Relaxed structures from a DFT study of Y on W's site at the 1/2⟨111⟩ edge dislocation in W (Im-3m)

They can include metastable forms and reference structures, such as a clean host or a free molecule. Learned potentials proposed many of the starting structures, and made any amorphous part.

The defect in the dipole's cell (W608Y), relaxed in PBEsol with the first 427 atoms held:
609
Lattice="39.8148 0 0 0.4843 31.2347 -2.5757 0 0 7.7272" pbc="T T T"
W 0.711 15.689 -1.291
W 3.355 15.82 -1.294
W 16.659 15.759 -1.286
W 6.01 15.929 -1.294
W 14.012 15.882 -1.284
W 8.679 15.984 -1.291
W 11.351 15.967 -1.287
W 0.592 20.234 -1.29
W 3.272 20.339 -1.292
W 16.762 20.297 -1.286
W 5.967 20.417 -1.292
W 11.377 20.444 -1.288
W 14.076 20.389 -1.286
W 8.672 20.455 -1.29
W 0.388 24.712 -1.285
W 3.152 24.807 -1.289
W 16.925 24.777 -1.291
W 5.909 24.88 -1.291
W 8.663 24.918 -1.29
W 11.415 24.911 -1.289
W 14.168 24.861 -1.289
W 22.781 28.905 -1.29
W 19.92 29.047 -1.291
W 37.164 28.962 -1.287
W 40.011 29.091 -1.287
W 3.028 29.21 -1.289
W 17.08 29.177 -1.29
W 5.849 29.31 -1.29
W 14.257 29.289 -1.29
W 8.653 29.368 -1.291
W 11.45 29.361 -1.29
W 5.374 9.097 -0.057
W 7.901 9.272 -0.063
W 0.574 0.068 -0.001
W 17.627 0.074 -0.002
W 3.426 0.197 -0.001
W 14.772 0.211 -0.003
W 6.273 0.311 -0.003
W 11.928 0.324 0
W 9.102 0.365 -0.002
W 26.237 4.12 -0.001
W 29.012 4.095 0
W 31.789 4.123 0.001
W 23.455 4.192 0
W 34.573 4.195 0
W 20.657 4.295 0.002
W 37.372 4.295 -0.003
W 0.37 4.408 -0.006
W 17.84 4.415 0.005
W 3.21 4.536 -0.01
W 14.991 4.553 0.006
W 6.105 4.687 -0.01
W 12.079 4.715 -0.001
W 9.093 4.819 0
W 23.569 8.638 -0.002
W 26.292 8.576 -0.002
W 29.019 8.553 -0.001
W 31.748 8.574 0.001
W 34.474 8.634 0.002
W 20.855 8.729 0.001
W 37.193 8.722 -0.002
W 18.154 8.838 0.008
W 39.901 8.827 -0.008
W 2.76 8.949 -0.023
W 15.489 8.968 0.026
W 10.375 9.293 0.041
W 18.364 13.384 -0.001
W 39.701 13.363 0
W 2.523 13.502 -0.004
W 15.731 13.528 0.002
W 5.157 13.643 -0.005
W 7.801 13.742 -0.004
W 13.098 13.666 0.002
W 10.452 13.753 0
W 2.43 18.047 -0.005
W 5.097 18.148 -0.005
W 15.82 18.071 0.002
W 7.779 18.21 -0.003
W 10.468 18.217 0
W 13.151 18.166 0.002
W 2.308 22.552 -0.002
W 5.031 22.632 -0.004
W 15.933 22.578 -0.001
W 7.758 22.681 -0.003
W 10.486 22.687 -0.001
W 13.212 22.651 0
W 18.875 26.91 -0.005
W 39.164 26.873 0.003
W 2.158 26.983 0
W 16.072 27.02 -0.002
W 4.952 27.076 -0.002
W 7.733 27.134 -0.003
W 10.508 27.145 -0.002
W 13.285 27.104 -0.001
W 27.611 30.897 -0.001
W 30.434 30.887 0.001
W 24.773 30.992 0
W 33.269 30.965 0
W 21.919 31.124 0
W 36.119 31.087 -0.002
W 38.972 31.217 -0.001
W 12.895 9.13 0.063
W 7.845 6.914 1.249
W 25.276 1.925 1.288
W 28.078 1.872 1.288
W 30.875 1.887 1.288
W 22.458 2.027 1.288
W 33.685 1.962 1.288
W 36.509 2.071 1.286
W 19.623 2.152 1.289
W 39.346 2.193 1.285
W 2.385 2.325 1.284
W 16.77 2.29 1.288
W 13.895 2.44 1.286
W 5.261 2.468 1.286
W 8.141 2.579 1.282
W 11.014 2.568 1.288
W 28.098 6.325 1.287
W 30.85 6.332 1.288
W 22.591 6.436 1.289
W 25.346 6.362 1.287
W 33.605 6.383 1.288
W 19.829 6.534 1.292
W 36.365 6.465 1.286
W 17.058 6.646 1.3
W 39.13 6.564 1.281
W 2.091 6.674 1.271
W 4.908 6.789 1.259
W 14.248 6.765 1.31
W 11.331 6.902 1.325
W 36.219 10.936 1.29
W 20.054 11.022 1.287
W 38.894 11.047 1.287
W 17.401 11.149 1.293
W 1.731 11.175 1.279
W 4.355 11.326 1.27
W 14.775 11.3 1.302
W 6.958 11.479 1.267
W 9.565 11.543 1.288
W 12.173 11.461 1.306
W 1.592 15.734 1.284
W 17.539 15.714 1.289
W 14.896 15.844 1.292
W 4.239 15.86 1.281
W 12.24 15.945 1.29
W 6.899 15.955 1.283
W 9.57 15.986 1.287
W 1.483 20.271 1.284
W 17.653 20.261 1.288
W 4.169 20.369 1.283
W 6.868 20.435 1.285
W 12.278 20.431 1.289
W 14.973 20.361 1.29
W 9.574 20.457 1.287
W 1.309 24.746 1.289
W 17.845 24.745 1.283
W 4.072 24.835 1.286
W 15.086 24.836 1.286
W 6.828 24.898 1.285
W 9.58 24.921 1.286
W 12.332 24.899 1.287
W 35.253 28.87 1.289
W 20.871 29.001 1.285
W 38.115 29.006 1.289
W 1.141 29.131 1.288
W 18.025 29.135 1.285
W 3.97 29.246 1.286
W 6.786 29.336 1.285
W 12.383 29.343 1.285
W 15.196 29.255 1.286
W 9.586 29.374 1.285
W 3.644 8.994 2.544
W 6.228 9.16 2.504
W 8.746 9.3 2.54
W 18.579 0.028 2.575
W 1.525 0.112 2.575
W 4.377 0.238 2.574
W 15.724 0.166 2.573
W 7.218 0.338 2.571
W 12.874 0.291 2.574
W 10.042 0.362 2.574
W 27.163 4.106 2.575
W 29.937 4.099 2.576
W 32.716 4.143 2.576
W 24.384 4.164 2.575
W 35.505 4.226 2.575
W 21.591 4.258 2.577
W 38.308 4.331 2.572
W 1.313 4.449 2.568
W 18.781 4.373 2.579
W 15.946 4.505 2.583
W 4.167 4.583 2.566
W 7.089 4.737 2.574
W 13.058 4.661 2.581
W 10.076 4.81 2.566
W 24.476 8.614 2.573
W 27.2 8.563 2.574
W 29.928 8.555 2.576
W 32.656 8.59 2.577
W 21.758 8.696 2.575
W 35.381 8.661 2.577
W 19.052 8.8 2.581
W 38.098 8.755 2.572
W 0.982 8.865 2.564
W 16.375 8.921 2.593
W 13.754 9.07 2.625
W 11.222 9.255 2.642
W 19.244 13.339 2.574
W 37.936 13.276 2.577
W 0.766 13.408 2.574
W 16.608 13.479 2.577
W 3.401 13.55 2.571
W 13.976 13.623 2.578
W 6.037 13.683 2.571
W 11.336 13.732 2.577
W 8.685 13.758 2.573
W 0.66 17.966 2.572
W 16.705 18.033 2.577
W 3.317 18.084 2.57
W 14.043 18.138 2.578
W 5.99 18.174 2.571
W 8.675 18.219 2.573
W 11.364 18.205 2.576
W 0.498 22.487 2.577
W 16.838 22.548 2.574
W 3.215 22.581 2.572
W 14.12 22.63 2.576
W 5.939 22.653 2.572
W 8.667 22.688 2.573
W 11.395 22.68 2.575
W 19.814 26.871 2.57
W 40.102 26.911 2.577
W 3.09 27.016 2.574
W 17.005 26.986 2.572
W 5.88 27.1 2.573
W 8.658 27.144 2.573
W 11.433 27.137 2.574
W 14.212 27.08 2.574
W 28.553 30.881 2.576
W 31.377 30.904 2.578
W 25.72 30.953 2.575
W 34.218 31.004 2.575
W 22.871 31.078 2.576
W 37.07 31.13 2.574
W 20.015 31.216 2.575
W 3.022 6.712 3.841
W 5.87 6.835 3.829
W 5.223 11.382 3.842
W 7.826 11.514 3.846
W 26.212 1.9 3.864
W 29.01 1.869 3.864
W 31.81 1.906 3.864
W 23.399 1.989 3.863
W 34.625 1.996 3.863
W 20.57 2.109 3.864
W 37.454 2.111 3.861
W 0.48 2.236 3.86
W 17.724 2.243 3.864
W 3.342 2.372 3.86
W 14.856 2.39 3.862
W 6.223 2.512 3.862
W 11.973 2.532 3.86
W 9.099 2.584 3.859
W 26.263 6.345 3.862
W 29.015 6.322 3.863
W 31.768 6.345 3.864
W 23.51 6.408 3.863
W 34.524 6.407 3.863
W 20.75 6.499 3.866
W 37.286 6.497 3.86
W 0.238 6.599 3.854
W 17.984 6.607 3.872
W 15.193 6.724 3.884
W 8.96 6.919 3.85
W 12.319 6.864 3.899
W 20.943 10.983 3.861
W 37.113 10.971 3.865
W 18.283 11.105 3.866
W 39.78 11.088 3.86
W 2.609 11.222 3.852
W 15.648 11.246 3.874
W 13.041 11.413 3.883
W 10.437 11.53 3.874
W 39.646 15.643 3.862
W 18.419 15.668 3.863
W 2.473 15.778 3.858
W 15.778 15.802 3.867
W 5.124 15.897 3.857
W 13.127 15.916 3.867
W 7.788 15.974 3.86
W 10.46 15.981 3.864
W 2.377 20.306 3.859
W 15.868 20.331 3.865
W 5.068 20.395 3.859
W 7.77 20.447 3.861
W 13.178 20.412 3.865
W 10.476 20.453 3.863
W 18.767 24.71 3.857
W 39.28 24.678 3.868
W 2.231 24.778 3.863
W 16.005 24.808 3.861
W 4.99 24.859 3.861
W 7.746 24.911 3.861
W 10.498 24.919 3.862
W 13.25 24.882 3.862
W 36.209 28.917 3.865
W 21.824 28.954 3.861
W 39.063 29.049 3.864
W 18.971 29.092 3.86
W 2.086 29.171 3.863
W 16.137 29.217 3.861
W 4.91 29.28 3.861
W 13.319 29.319 3.861
W 7.72 29.356 3.861
W 10.518 29.371 3.861
W 16.676 0.12 5.149
W 5.325 0.277 5.149
W 13.822 0.253 5.149
W 8.161 0.356 5.148
W 36.438 4.259 5.149
W 39.246 4.369 5.146
W 2.259 4.491 5.142
W 5.133 4.634 5.141
W 11.078 4.768 5.137
W 25.384 8.593 5.149
W 39.001 8.79 5.146
W 1.873 8.905 5.135
W 4.513 9.043 5.108
W 7.064 9.223 5.073
W 20.125 13.295 5.148
W 1.645 13.455 5.149
W 4.278 13.598 5.146
W 6.918 13.717 5.147
W 1.544 18.008 5.147
W 4.206 18.118 5.146
W 6.884 18.195 5.147
W 17.742 22.515 5.148
W 4.122 22.608 5.147
W 6.848 22.669 5.148
W 17.939 26.949 5.147
W 6.806 27.119 5.148
W 9.583 27.148 5.149
W 15.141 27.052 5.149
W 39.438 0.025 5.15
W 2.475 0.155 5.151
W 10.984 0.347 5.151
W 25.311 4.14 5.151
W 28.088 4.098 5.151
W 30.863 4.108 5.152
W 22.524 4.224 5.152
W 33.644 4.167 5.151
W 19.72 4.334 5.154
W 16.896 4.459 5.158
W 14.028 4.606 5.156
W 8.095 4.783 5.159
W 28.11 8.556 5.15
W 30.838 8.562 5.152
W 33.565 8.611 5.153
W 22.663 8.666 5.15
W 36.287 8.69 5.151
W 19.952 8.763 5.154
W 17.263 8.878 5.163
W 14.616 9.017 5.187
W 12.057 9.2 5.225
W 9.556 9.3 5.156
W 38.819 13.319 5.152
W 17.486 13.431 5.151
W 14.854 13.577 5.154
W 12.218 13.703 5.154
W 9.568 13.762 5.15
W 17.589 17.992 5.153
W 14.932 18.106 5.154
W 9.572 18.221 5.15
W 12.259 18.189 5.153
W 1.403 22.52 5.151
W 15.027 22.606 5.151
W 9.577 22.69 5.15
W 12.304 22.668 5.151
W 38.225 26.834 5.155
W 1.223 26.947 5.152
W 4.022 27.047 5.15
W 12.358 27.123 5.15
W 26.667 30.92 5.15
W 29.493 30.878 5.151
W 32.322 30.931 5.152
W 23.822 31.034 5.152
W 35.168 31.045 5.15
W 20.968 31.17 5.151
W 38.021 31.173 5.15
W 27.145 1.883 6.44
W 29.943 1.875 6.44
W 32.746 1.932 6.439
W 24.338 1.955 6.439
W 35.567 2.032 6.438
W 21.515 2.067 6.44
W 18.675 2.197 6.44
W 38.399 2.151 6.436
W 1.431 2.28 6.436
W 15.814 2.339 6.439
W 4.301 2.42 6.437
W 12.933 2.49 6.436
W 7.182 2.55 6.436
W 10.057 2.582 6.439
W 27.181 6.332 6.438
W 29.933 6.325 6.439
W 24.428 6.383 6.439
W 32.686 6.362 6.44
W 35.444 6.435 6.438
W 21.671 6.467 6.441
W 38.208 6.53 6.435
W 1.163 6.636 6.426
W 18.907 6.569 6.446
W 3.961 6.749 6.413
W 6.849 6.882 6.393
W 21.835 10.947 6.436
W 38.005 11.008 6.439
W 0.849 11.131 6.433
W 19.167 11.063 6.44
W 16.523 11.196 6.447
W 3.483 11.273 6.424
W 6.089 11.435 6.417
W 8.694 11.537 6.429
W 16.128 6.685 6.456
W 13.293 6.811 6.466
W 10.273 6.922 6.451
W 13.906 11.357 6.457
W 11.304 11.501 6.455
W 19.297 15.621 -1.289
W 27.285 19.744 -1.278
W 32.516 19.808 -1.272
W 24.683 19.887 -1.296
W 22.07 20.047 -1.3
W 35.118 19.967 -1.276
W 37.75 20.111 -1.283
W 19.426 20.181 -1.289
W 28.32 24.348 -1.296
W 25.299 24.436 -1.322
W 34.638 24.495 -1.261
W 22.465 24.559 -1.307
W 37.434 24.605 -1.277
W 19.688 24.674 -1.296
W 28.537 28.667 -1.289
W 31.417 28.698 -1.288
W 25.659 28.758 -1.286
W 34.297 28.823 -1.287
W 29.921 19.706 -1.245
W 31.754 24.371 -1.236
W 26.531 22.059 -0.078
W 26.334 13.046 -0.004
W 29.024 13.019 -0.001
W 31.716 13.039 0.002
W 23.661 13.134 -0.005
W 34.393 13.12 0.003
W 37.054 13.233 0.002
W 21.006 13.251 -0.003
W 26.367 17.526 0
W 29.028 17.466 -0.001
W 31.691 17.512 -0.003
W 34.323 17.641 0.001
W 23.737 17.664 -0.003
W 21.108 17.812 -0.001
W 36.955 17.786 0
W 18.471 17.948 0.001
W 39.594 17.922 -0.003
W 29.04 21.963 -0.008
W 23.974 22.228 -0.039
W 34.089 22.199 0.042
W 36.726 22.335 0.015
W 21.33 22.365 -0.014
W 18.643 22.481 -0.005
W 39.411 22.451 0.004
W 27.513 26.491 0.016
W 30.505 26.475 -0.013
W 24.562 26.641 -0.008
W 33.468 26.611 0.01
W 21.698 26.785 -0.009
W 36.339 26.751 0.009
W 31.54 22.034 0.079
W 28.141 19.715 1.24
W 26.269 24.391 1.244
W 25.417 10.829 1.284
W 28.12 10.786 1.287
W 30.826 10.793 1.288
W 33.53 10.844 1.291
W 22.727 10.911 1.284
W 28.13 15.245 1.279
W 25.465 15.318 1.278
W 30.808 15.264 1.293
W 33.476 15.342 1.293
W 22.815 15.438 1.282
W 36.126 15.463 1.29
W 20.177 15.576 1.286
W 38.767 15.598 1.287
W 30.777 19.73 1.274
W 25.547 19.831 1.27
W 33.381 19.86 1.296
W 22.944 19.996 1.276
W 35.991 20.018 1.3
W 20.311 20.138 1.282
W 38.634 20.153 1.288
W 29.641 24.35 1.296
W 32.728 24.41 1.328
W 23.399 24.522 1.264
W 35.576 24.531 1.309
W 20.61 24.637 1.277
W 38.358 24.642 1.296
W 26.618 28.717 1.29
W 29.498 28.664 1.29
W 32.376 28.733 1.287
W 23.737 28.855 1.287
W 27.362 22.014 2.498
W 24.83 22.179 2.521
W 27.23 13.031 2.572
W 29.921 13.018 2.576
W 24.55 13.1 2.572
W 32.607 13.065 2.576
W 21.889 13.21 2.572
W 35.281 13.156 2.578
W 29.923 17.435 2.55
W 27.248 17.49 2.566
W 24.611 17.609 2.569
W 32.564 17.554 2.574
W 35.197 17.689 2.577
W 21.985 17.765 2.575
W 37.833 17.832 2.574
W 19.35 17.904 2.576
W 29.845 22.021 2.582
W 32.368 22.081 2.647
W 34.954 22.247 2.606
W 22.217 22.32 2.557
W 19.542 22.444 2.569
W 37.616 22.377 2.585
W 28.518 26.449 2.583
W 31.51 26.515 2.576
W 25.531 26.588 2.568
W 22.647 26.74 2.567
W 34.431 26.66 2.585
W 37.283 26.793 2.582
W 26.371 19.787 3.846
W 27.257 24.367 3.816
W 24.345 24.481 3.838
W 21.536 24.598 3.849
W 26.316 10.81 3.861
W 29.022 10.783 3.863
W 31.729 10.805 3.864
W 23.623 10.881 3.859
W 34.427 10.873 3.866
W 29.026 15.239 3.862
W 26.349 15.284 3.854
W 31.705 15.274 3.87
W 23.698 15.396 3.857
W 34.36 15.379 3.868
W 21.056 15.53 3.861
W 37.006 15.508 3.865
Y 29.031 19.713 3.861
W 31.69 19.766 3.88
W 23.819 19.941 3.85
W 34.243 19.912 3.877
W 21.187 20.094 3.857
W 36.874 20.066 3.87
W 18.542 20.221 3.863
W 39.518 20.194 3.863
W 30.757 24.356 3.911
W 33.689 24.455 3.893
W 36.507 24.567 3.88
W 27.578 28.681 3.862
W 30.456 28.669 3.868
W 24.698 28.806 3.864
W 33.336 28.777 3.864
W 28.128 13.021 5.149
W 25.444 13.074 5.149
W 22.775 13.17 5.148
W 22.864 17.714 5.148
W 28.225 22.025 5.134
W 25.7 22.113 5.085
W 23.105 22.276 5.124
W 20.44 22.406 5.142
W 29.504 26.44 5.15
W 23.601 26.692 5.143
W 20.754 26.829 5.144
W 30.819 13.026 5.153
W 33.503 13.088 5.153
W 36.168 13.193 5.154
W 28.133 17.441 5.174
W 30.808 17.48 5.159
W 25.495 17.572 5.151
W 33.449 17.588 5.156
W 36.077 17.74 5.151
W 20.23 17.858 5.152
W 38.713 17.878 5.15
W 30.706 21.996 5.223
W 33.234 22.15 5.211
W 35.84 22.29 5.172
W 38.513 22.415 5.158
W 26.513 26.537 5.152
W 32.496 26.562 5.162
W 35.387 26.707 5.161
W 27.218 10.796 6.437
W 29.924 10.784 6.439
W 32.63 10.823 6.442
W 24.518 10.851 6.435
W 35.325 10.902 6.442
W 29.923 15.242 6.445
W 27.245 15.272 6.432
W 32.59 15.304 6.447
W 24.581 15.358 6.432
W 35.245 15.418 6.444
W 21.935 15.484 6.435
W 37.886 15.553 6.44
